Relaxed point defects in Ca5PbPd2 (I4/mcm)

Each is one defect in a periodic cell, named by the atoms that it adds and removes. Nearby atoms may have rearranged, and its site needn't be the most stable one. Unless it was free, the lattice is the bulk crystal's, which may come from another functional.

One interstitial H atom (Ca10HPb2Pd4), relaxed in r2SCAN with the lattice free:
17
Lattice="-7.937 0 0 0 -7.937 0.0001 11.9055 11.9056 7.1176" pbc="T T T"
Pd -6.848 -4.895 0.016
Pd -0.908 -2.898 0.016
Ca 1.423 -2.564 1.887
Ca -1.242 2.708 1.887
Ca -2.62 -1.186 1.974
Ca 2.801 1.33 1.974
Pb 0.091 0.072 3.531
H 4.059 0.072 3.531
Pb 4.059 4.041 3.531
Ca 5.317 1.33 5.088
Ca 2.801 6.751 5.088
Ca 1.423 2.708 5.175
Ca 6.695 5.373 5.175
Pd 9.026 5.039 7.046
Pd 7.029 10.979 7.046
Ca 4.059 4.041 7.09
Ca 8.028 8.009 7.09
